Relaxed crystal structures

Mg2AuInS4 (Cm), relaxed in HSE06:
{"group": "Cm", "cell": {"a": 14.798, "b": 4.065, "c": 7.115, "beta": 118.19}, "sites": [["Au", "2a", 0, 0, 0], ["Mg", "2a", 0.2146, 0, 0.6179], ["Mg", "2a", 0.7269, 0, 0.133], ["In", "2a", 0.4643, 0, 0.5536], ["S", "2a", 0.1795, 0, 0.2484], ["S", "2a", 0.4024, 0, 0.816], ["S", "2a", 0.6583, 0, 0.7363], ["S", "2a", 0.9182, 0, 0.3224]]}

AgMg2InSe4 (Cm), relaxed in HSE06:
{"group": "Cm", "cell": {"a": 15.548, "b": 4.265, "c": 7.415, "beta": 117.38}, "sites": [["Ag", "2a", 0, 0, 0], ["Mg", "2a", 0.2323, 0, 0.5731], ["Mg", "2a", 0.7406, 0, 0.0926], ["In", "2a", 0.4813, 0, 0.5184], ["Se", "2a", 0.1891, 0, 0.1992], ["Se", "2a", 0.4174, 0, 0.7775], ["Se", "2a", 0.6732, 0, 0.6936], ["Se", "2a", 0.9316, 0, 0.2815]]}
